Relaxed surfaces of Te4La5Rh (C2/m)

Miller indices refer to the conventional cell with roughly a = 32.4 Å, b = 4.5 Å, c = 9.1 Å, beta = 98.0°. A slab's termination, or an adsorbate's site, needn't be the most stable one. Unless it was free, the lattice is the bulk crystal's, which may come from another functional.

A (11-2) slab (40 La, 8 Rh and 32 Te atoms, net moment 0.4 μB), relaxed in r2SCAN+rVV10:
80
Lattice="12.8481 0 0 -3.2828 15.8328 0 0 0 25.5624" pbc="T T F"
Te 6.431 0.015 7.76
Te 6.436 6.339 7.759
Te 0.047 6.445 7.849
Te 9.597 9.389 7.787
Te 3.211 9.482 7.752
Te -3.277 15.821 7.758
Te 3.189 3.039 7.999
La 9.677 5.791 8.029
La -0.028 10.067 7.983
Te 6.357 12.8 7.987
La 9.651 0.368 8.065
Rh 0.022 12.556 8.149
La -0.056 15.483 8.072
La -0.119 3.199 8.157
Rh 9.742 3.296 8.157
La 3.25 6.27 8.171
La 6.412 9.576 8.15
La 3.064 12.661 8.156
La 9.658 12.626 8.491
La 6.49 3.169 8.553
La -0.054 12.629 11.034
La 9.587 3.213 11.061
La 6.53 6.121 11.14
Te 0.114 9.442 11.134
La 3.321 9.534 11.117
La 9.727 9.744 11.123
La -3.139 15.553 11.143
La 6.57 0.195 11.161
Rh 6.536 3.171 11.213
La 0.141 6.265 11.195
Te 3.317 6.352 11.248
Te 9.777 6.464 11.185
Te 6.512 9.375 11.219
Rh 9.695 12.627 11.167
Te 0.069 15.821 11.196
Te 6.502 15.825 11.179
Te 0.133 3.027 11.26
Te 3.306 12.763 11.258
La 3.516 3.17 11.442
La 6.646 12.617 11.462
La 6.56 3.175 14.101
La 9.69 12.622 14.121
Te 9.9 3.029 14.304
Te 6.694 6.417 14.344
Te 9.889 9.439 14.315
Rh 6.67 12.621 14.35
Te 0.224 12.765 14.302
La 3.497 0.238 14.419
Rh 3.51 3.165 14.396
La 3.479 6.047 14.439
Te 0.243 6.35 14.429
La 9.884 6.257 14.445
Te 3.429 9.327 14.377
La 0.216 9.526 14.368
La 6.675 9.671 14.423
La 6.636 15.597 14.402
Te -2.994 15.803 14.366
Te 3.421 15.8 14.383
La 0.412 3.162 14.528
La 3.619 12.579 14.502
La 6.716 12.622 17.01
La 3.548 3.166 17.072
La 10.142 3.13 17.407
Rh 0.336 3.235 17.414
La 6.794 6.216 17.412
La 9.956 9.521 17.391
Rh 3.464 12.496 17.405
La 0.477 12.593 17.406
La 0.414 0.308 17.49
La 3.529 10.001 17.533
La 3.555 15.424 17.498
Te 6.849 2.991 17.576
La 0.385 5.725 17.579
Te 10.016 12.752 17.564
Te 0.311 9.347 17.713
Te 9.995 6.31 17.811
Te 3.609 6.403 17.775
Te 6.77 9.453 17.803
Te 0.351 15.803 17.804
Te 6.775 15.776 17.803

A (312) slab (40 La, 8 Rh and 32 Te atoms, net moment 2.4 μB), relaxed in r2SCAN+rVV10 with the first 36 atoms held:
80
Lattice="12.8481 0 0 2.8556 17.1095 0 0 0 29.4698" pbc="T T F"
Te 6.94 7.011 12.119
La 10.306 6.775 12.181
La 9.984 16.493 12.51
La 3.57 16.817 12.653
Te 6.769 16.928 12.684
Te 13.205 17.037 12.742
La 13.346 9.475 13.11
Te 3.713 9.812 13.25
Te 10.137 9.812 13.25
La 6.927 10.148 13.39
Te 7.068 2.586 13.759
Te 0.656 2.695 13.816
La 3.855 2.806 13.848
La 10.289 3.13 13.991
La 9.968 12.848 14.319
Te 13.333 12.612 14.381
Rh 6.925 12.779 14.466
La 3.853 12.706 14.58
La 13.351 5.701 14.889
Rh 10.279 5.628 15.004
Te 3.871 5.794 15.089
La 7.236 5.559 15.151
La 6.915 15.277 15.479
La 13.349 15.601 15.622
Te 3.7 15.712 15.654
Te 10.136 15.82 15.711
La 10.277 8.258 16.079
Te 7.067 8.595 16.22
Te 13.491 8.595 16.22
La 3.857 8.932 16.36
Te 3.999 1.37 16.728
Te 10.435 1.478 16.785
La 0.786 1.59 16.817
La 7.22 1.913 16.96
La 6.898 11.632 17.289
Te 10.264 11.396 17.351
Te 6.887 5.228 7.793
Te 13.228 5.243 7.76
La 10.074 5.456 8.237
La 3.628 5.859 8.225
Te 9.973 8.406 9.125
La 6.674 8.125 9.232
Rh 3.647 8.027 9.274
La 13.297 8.007 9.438
Te 6.768 11.192 10.089
Te 13.193 11.163 10.105
La 3.567 10.776 10.274
La 9.99 11.427 10.534
Te 3.737 3.818 10.733
Te 10.129 3.727 10.766
La 6.947 4.153 10.884
La 13.346 4.464 11.024
Te 3.519 13.911 11.341
La 13.03 13.99 11.609
Rh 10.07 14.042 11.686
La 6.861 13.832 11.888
La 3.614 6.884 11.991
Rh 13.355 6.889 12.048
Rh 3.849 11.518 17.422
La 13.59 11.523 17.479
La 10.343 4.575 17.582
Rh 7.134 4.365 17.784
La 4.174 4.417 17.861
Te 0.837 4.496 18.129
La 3.858 13.943 18.446
La 10.257 14.254 18.586
Te 13.467 14.589 18.737
Te 7.075 14.68 18.704
La 7.214 6.98 18.936
La 13.637 7.631 19.196
Te 4.011 7.244 19.365
Te 10.436 7.215 19.381
La 3.907 10.399 20.032
La 10.53 10.282 20.238
Rh 13.557 10.38 20.196
Te 7.231 10.001 20.345
La 13.576 12.548 21.245
La 7.13 12.95 21.232
Te 3.976 13.164 21.71
Te 10.316 13.179 21.677

A (11-3) slab (50 La, 10 Rh and 40 Te atoms, net moment 5.1 μB), relaxed in r2SCAN+rVV10 with the first 36 atoms held:
100
Lattice="16.1696 0 0 3.2182 15.9154 0 0 0 28.0495" pbc="T T F"
La 11.565 8.861 11.73
Rh 14.206 8.334 11.841
La 16.99 7.773 11.967
Te 4.138 7.113 12.104
La 13.607 5.356 12.318
Te 10.453 5.87 12.347
La 7.303 6.46 12.269
Te 16.694 4.619 12.62
Te 6.766 3.367 12.893
La 3.612 3.881 12.922
La 9.916 2.777 12.971
Te 13.081 2.124 13.136
La 16.399 1.464 13.273
Rh 3.013 0.903 13.399
La 5.654 0.377 13.51
Te 12.25 15.658 13.596
La 5.622 13.866 13.842
Te 18.608 14.373 13.888
La 15.425 14.88 13.935
Te 8.797 13.088 14.181
La 12.175 12.454 14.267
Rh 14.816 11.928 14.378
La 17.599 11.366 14.504
Te 4.748 10.706 14.641
La 7.913 10.053 14.805
La 14.217 8.949 14.854
Te 11.063 9.463 14.884
Te 17.304 8.212 15.157
Te 7.376 6.96 15.429
La 10.526 6.371 15.508
La 4.222 7.475 15.459
Te 13.691 5.717 15.672
La 17.009 5.057 15.81
Rh 3.623 4.496 15.936
La 6.264 3.97 16.046
Te 9.642 3.336 16.132
Te 8.801 12.06 7.686
Te 15.015 10.821 8.011
La 11.879 11.271 8.11
La 2.294 10.181 8.298
Te 11.058 8.34 8.411
La 5.608 12.494 8.403
La 7.608 9.126 8.515
Rh 4.976 9.633 8.515
Te 17.375 7.175 8.636
Te 7.526 5.882 8.964
La 4.368 6.737 9.042
La 14.241 7.784 9.125
La 11.05 5.206 9.269
Te 3.549 3.54 9.501
La 16.413 4.198 9.521
Rh 13.515 4.709 9.488
Te 9.848 2.221 9.618
Te 16.097 1.019 9.85
La 6.697 2.9 9.853
La 13.007 1.816 10.052
Te 9.358 15.716 10.162
Te 15.654 14.528 10.532
La 2.997 0.383 10.643
La 12.508 15.153 10.582
La 18.879 13.852 10.743
Rh 5.614 13.283 10.896
La 8.466 12.689 10.959
Te 11.704 12.08 11.078
La 5.044 10.284 11.402
Te 18.012 10.793 11.357
La 14.861 11.357 11.357
Te 8.231 9.491 11.633
La 2.975 1.484 16.425
Te 15.989 2.028 16.446
La 12.808 2.571 16.356
Te 6.138 0.758 16.703
La 9.381 0.132 16.796
Rh 15.411 15.469 16.871
La 14.823 12.425 17.127
La 18.357 14.88 17.133
La 8.548 13.598 17.195
Te 5.42 14.214 17.216
Te 11.695 13.038 17.618
La 4.826 11.025 17.73
La 11.134 9.943 17.92
Te 17.898 11.762 17.856
Te 7.985 10.617 18.153
Rh 4.325 8.13 18.288
La 17.581 8.619 18.26
Te 14.278 9.285 18.27
La 6.791 7.636 18.508
La 3.602 5.083 18.647
La 13.46 6.107 18.74
Te 10.303 6.971 18.806
Rh 12.74 3.292 19.234
Te 16.625 5.666 19.173
La 10.274 3.74 19.268
Te 6.785 4.498 19.35
La 12.232 0.294 19.407
La 15.678 2.589 19.536
La 5.975 1.568 19.676
Te 2.876 2.049 19.763
Te 9.05 0.786 20.054
Te 18.386 15.503 20.275

A (31-3) slab (50 La, 10 Rh and 40 Te atoms, net moment 6 μB), relaxed in r2SCAN+rVV10 with the first 38 atoms held:
100
Lattice="16.2375 0 0 -6.8475 15.9374 0 0 0 28.7692" pbc="T T F"
Te 8.951 7.032 12.121
La 5.805 0.871 12.195
La 8.818 3.753 12.306
Te -4.183 10.046 12.347
Te -1.032 13.447 12.598
La 12.101 6.869 12.78
Te 8.952 0.581 12.865
La -1.045 10.231 12.949
Te 12.088 3.652 13.132
Te -0.999 7.054 13.382
La 2.238 13.346 13.423
La 12.099 0.291 13.535
Te 2.105 10.068 13.608
La -0.877 3.906 13.92
Rh 5.253 13.405 13.862
Te 15.249 0.726 14.126
La 2.153 6.662 14.07
La 5.261 10.729 14.182
La 8.291 13.484 14.332
Rh 2.161 3.985 14.39
Te 5.309 7.322 14.643
La 2.162 1.162 14.717
La 5.175 4.044 14.828
Te 8.412 10.336 14.87
Te -4.675 13.738 15.12
La 8.458 7.16 15.302
Te 5.309 0.872 15.387
La 11.55 10.521 15.472
Te 8.445 3.943 15.654
Te 11.596 7.345 15.904
La -1.405 13.637 15.946
La 8.456 0.582 16.057
Te -1.538 10.359 16.131
La 11.717 4.197 16.442
Rh 1.61 13.696 16.384
Te 11.606 1.017 16.648
La -1.49 6.952 16.593
La 1.618 11.019 16.704
Te 9.461 15.684 7.769
Te 9.463 9.437 8.539
La -3.74 15.177 8.485
Te 6.229 0.209 8.805
La 9.524 12.708 8.847
La 9.475 6.07 9.115
Rh -3.638 12.811 9.052
La -3.672 9.981 9.247
La 6.556 3.424 9.367
Rh 9.46 3.523 9.469
Te 12.653 6.636 9.463
Te -0.454 9.777 9.632
La -0.65 12.968 9.567
La 9.359 0.605 9.747
La 12.422 3.472 10.043
Te 2.594 13.148 10.001
Te 12.519 0.281 10.183
La -0.511 6.642 10.376
Te -0.542 3.439 10.565
Te 2.664 6.745 10.637
La 2.592 9.965 10.577
La 15.688 0.119 10.881
Te 5.73 9.847 10.949
La 5.762 13.105 11.138
Rh 8.843 13.12 11.385
Te 2.636 0.472 11.478
La 2.647 3.684 11.638
La 5.77 6.562 11.554
La 8.874 10.263 11.674
Rh 5.745 3.742 11.874
La -4.301 13.203 11.906
Rh -1.424 4.195 16.867
La 4.718 13.785 16.862
La 14.785 1.335 17.233
Te 1.686 7.597 17.176
La 1.61 4.275 17.416
Te 4.79 10.622 17.398
Te 7.977 13.977 17.703
La 4.854 7.426 17.903
La 7.955 10.767 17.877
Te 1.667 1.12 18.057
Te 4.891 4.221 18.218
La -5.014 13.885 18.206
La 4.829 0.898 18.496
Te 7.969 7.618 18.593
La 8.166 4.428 18.72
Rh -2.097 13.867 18.739
Te 11.012 10.704 18.811
La 11.14 7.301 19.016
La -2.073 11.386 19.133
La 1.09 14.083 19.085
Rh 11.055 4.399 19.283
Te 7.934 1.319 19.359
La 14.17 4.569 19.502
La 11.105 1.862 19.678
Te -2.014 7.906 19.784
Te 1.023 11.012 20.075
Te 4.223 14.397 20.171
La 1.172 7.723 20.261
La 4.087 11.246 20.343
Te 0.944 4.698 20.593
Te 4.226 8.197 20.983

A (11-3) slab (50 La, 10 Rh and 40 Te atoms, net moment 2.7 μB), relaxed in r2SCAN+rVV10 with the first 36 atoms held:
100
Lattice="16.1696 0 0 3.2182 15.9154 0 0 0 28.0766" pbc="T T F"
Te 8.765 12.096 11.944
La 11.915 11.506 12.023
La 5.611 12.61 11.974
Te 15.08 10.853 12.187
La 2.228 10.193 12.324
Rh 5.012 9.632 12.45
Te 11.031 8.472 12.647
La 7.653 9.106 12.561
La 4.403 6.679 12.893
Te 17.389 7.186 12.94
La 14.206 7.694 12.986
Te 7.578 5.901 13.232
La 10.955 5.267 13.318
Rh 13.597 4.741 13.429
La 16.38 4.18 13.555
Te 3.528 3.52 13.692
La 12.998 1.763 13.905
Te 9.844 2.277 13.935
La 6.693 2.867 13.857
Te 16.085 1.025 14.208
La 3.002 0.288 14.51
Te 9.375 15.689 14.481
La 12.525 15.099 14.559
Te 15.69 14.446 14.723
La 2.838 13.786 14.861
Rh 5.621 13.225 14.987
La 8.263 12.699 15.097
Te 11.64 12.065 15.184
La 5.012 10.273 15.429
Te 17.999 10.78 15.476
La 14.815 11.287 15.523
Te 8.187 9.495 15.768
La 11.565 8.861 15.855
Rh 14.206 8.334 15.965
La 16.99 7.773 16.091
Te 4.138 7.113 16.229
Te 3.252 15.838 7.689
Te 9.432 14.582 8.01
La 12.968 0.124 8.338
La 6.254 14.938 8.262
La 12.757 13.97 8.383
Te 5.482 12.004 8.613
La 18.358 12.893 8.565
Rh 15.587 13.418 8.551
Te 11.839 10.94 8.683
Te 18.079 9.697 8.916
La 8.713 11.566 8.916
La 14.991 10.606 9.095
Te 8.107 8.428 9.19
Te 14.419 7.326 9.574
La 11.265 7.95 9.633
La 4.957 8.902 9.73
Te 10.499 4.855 9.939
La 1.456 6.655 9.859
La 7.244 5.466 10.138
Rh 4.352 5.894 10.092
Te 16.773 3.622 10.214
La 3.832 3.444 10.53
Te 6.918 2.315 10.574
La 13.617 4.223 10.659
La 10.286 1.707 10.785
Rh 13 1.17 10.898
La 15.759 0.62 10.967
Te 2.925 0.044 11.165
La 9.304 15.192 11.26
Te 12.437 14.614 11.428
La 15.598 14.066 11.459
Te 18.709 13.368 11.671
La 7.315 6.493 16.407
La 13.604 5.298 16.474
Te 10.453 5.838 16.492
Te 16.697 4.593 16.718
Te 6.773 3.367 17.005
La 3.626 3.92 16.999
La 9.933 2.733 17.217
La 16.352 1.447 17.328
Te 13.09 2.052 17.305
Rh 3.151 0.953 17.511
La 5.543 0.392 17.586
La 5.631 13.87 17.695
La 15.452 14.836 17.804
Te 12.29 15.623 17.824
Te 18.63 14.408 18.227
Rh 14.734 11.985 18.322
La 12.272 12.427 18.331
Te 8.77 13.156 18.442
La 17.653 11.362 18.535
La 14.214 8.824 18.704
La 7.921 10.118 18.759
Te 4.775 10.77 18.821
Te 11.078 9.461 19.196
La 4.23 7.543 19.27
Te 17.296 8.289 19.467
La 10.549 6.264 19.577
La 16.923 5.205 19.741
Te 7.382 7.124 19.723
Rh 3.803 4.561 19.76
Te 13.734 5.751 19.83
La 6.139 4.169 20.031
Te 9.364 3.455 20.293

A (31-3) slab (50 La, 10 Rh and 40 Te atoms, net moment 5.5 μB), relaxed in r2SCAN+rVV10 with the first 37 atoms held:
100
Lattice="16.2375 0 0 -6.8475 15.9374 0 0 0 28.2105" pbc="T T F"
La 6.408 3.325 11.915
Rh -3.699 12.824 11.857
Te 6.297 0.145 12.121
La 9.439 6.081 12.065
La -3.691 10.147 12.177
La -0.661 12.903 12.327
Rh 9.446 3.404 12.385
Te 12.594 6.741 12.638
La 9.448 0.581 12.712
La 12.461 3.463 12.823
Te -0.54 9.755 12.865
Te 2.611 13.157 13.115
La -0.494 6.579 13.297
Te 12.595 0.291 13.382
La 2.598 9.94 13.467
Te -0.507 3.362 13.649
Te 2.644 6.764 13.9
La 5.881 13.056 13.941
La 15.742 0 14.052
Te 5.748 9.777 14.126
La 2.765 3.616 14.437
Rh 8.896 13.115 14.38
Te 2.655 0.436 14.643
La 5.796 6.371 14.588
La 8.903 10.438 14.699
La -4.304 13.194 14.85
Rh 5.803 3.694 14.907
La 5.805 0.871 15.235
Te 8.951 7.032 15.161
La 8.818 3.753 15.346
Te -4.183 10.046 15.387
Te -1.032 13.447 15.637
La 12.101 6.869 15.82
Te 8.952 0.581 15.904
La -1.045 10.231 15.989
Te 12.088 3.652 16.172
Te -0.999 7.054 16.422
Te 6.831 8.956 7.782
Te 10.029 12.376 8.22
Te -3.07 15.581 8.317
La 6.978 5.917 8.416
La 9.889 9.363 8.515
Te 6.905 2.8 8.588
Te 10.046 6.088 8.701
Te -3.149 9.188 8.984
La -0.068 15.499 9.045
La -3.145 12.545 9.135
Te 3.141 15.771 9.38
Rh 0.075 12.445 9.527
La 13.151 5.714 9.636
La 10.012 3.017 9.673
La -0.054 9.89 9.716
Rh 13.173 3.237 10.029
Te 0.059 6.41 9.98
La 2.836 12.652 10.033
Te 3.103 9.468 10.185
La 13.072 0.266 10.269
La -0.138 3.208 10.561
Te 6.136 12.883 10.559
Te 16.211 0.034 10.748
La 3.116 6.319 10.896
La 6.214 9.69 10.872
Te 3.103 3.142 11.098
Te 6.276 6.49 11.371
La 9.432 12.813 11.373
La -3.721 15.763 11.433
Te 9.375 9.493 11.6
La 2.234 13.347 16.361
La 12.112 0.357 16.608
Te 2.107 10.11 16.617
La -0.842 3.903 16.874
Rh 5.311 13.368 16.87
La 2.182 6.882 17.089
La 8.409 13.41 17.12
La 5.289 10.532 17.209
Te 15.287 0.68 17.27
Rh 2.221 3.973 17.391
La 5.287 3.994 17.636
La 2.232 1.05 17.771
Te 5.332 7.255 17.817
Te 8.395 10.355 18.138
La 8.474 7.132 18.194
Te -4.645 13.689 18.237
La 11.57 10.459 18.392
Te 5.348 0.893 18.655
La -1.348 13.628 18.717
Te 8.463 3.949 18.776
La 8.538 0.566 19.013
Te 11.527 7.32 19.139
La 11.72 4.121 19.206
Te -1.594 10.465 19.312
Rh 1.592 13.578 19.263
La 4.477 13.672 19.34
La -1.483 7.118 19.521
La 1.584 11.038 19.623
Rh -1.502 4.264 19.767
La 1.525 4.43 19.863
Te 11.697 0.94 19.966
La 14.807 1.916 20.215
Te 1.618 7.672 20.239
